Relaxed point defects in PbPt3 (Pm-3m)

Each is one defect in a periodic cell, named by the atoms that it adds and removes. Nearby atoms may have rearranged, and its site needn't be the most stable one. Unless it was free, the lattice is the bulk crystal's, which may come from another functional.

One Pt vacancy (Pb12Pt35), relaxed in r2SCAN:
47
Lattice="4.0933 8.1866 4.0933 4.0933 4.0933 -8.1866 -8.1866 4.0933 4.0933" pbc="T T T"
Pb 4.105 4.22 -8.053
Pt 0.021 6.138 -6.144
Pb 4.081 8.06 -4.227
Pt 2.006 6.125 -4.083
Pt -2.025 6.157 -4.069
Pb 0 8.187 -4.093
Pt 6.14 10.233 -4.093
Pt 4.086 6.14 -2.066
Pt 2.014 8.15 -2.066
Pt 4.054 10.131 -2.119
Pt 6.094 12.259 -2.055
Pt 0.008 2.047 -2.027
Pt -2.049 4.079 -2.01
Pt 2.047 4.093 -2.047
Pt 0.001 6.035 -1.952
Pt -4.099 6.159 -2.048
Pt -2.009 8.172 -2.038
Pt -0.021 10.235 -2.043
Pt -2 12.3 -2.039
Pt 2.047 12.28 -2.047
Pb -4.105 8.309 -0.133
Pt -2.048 2.047 0.018
Pt -2.047 6.14 0
Pt 2.073 6.124 0.025
Pb 0.028 8.169 0.009
Pb 4.093 8.187 0
Pt -2.045 10.233 -0.018
Pt 2.053 10.216 -0.005
Pt 6.114 10.25 -0.025
Pb 0.027 12.294 0.009
Pb 4.066 12.255 -0.003
Pb 0.011 3.971 0.133
Pt -2.084 4.108 2.038
Pt 0.005 6.121 2.048
Pt -4.094 6.245 1.952
Pt -2.044 8.2 2.01
Pt 0 10.233 2.047
Pt -2.059 12.272 2.006
Pt -6.107 4.13 2.066
Pt 2.059 8.194 2.087
Pt -2.069 6.123 4.069
Pt -6.099 6.155 4.083
Pb -4.066 8.211 4.096
Pb -0.027 8.172 4.084
Pt -2.053 10.251 4.098
Pb -0.028 12.297 4.084
Pt -4.054 10.336 6.212
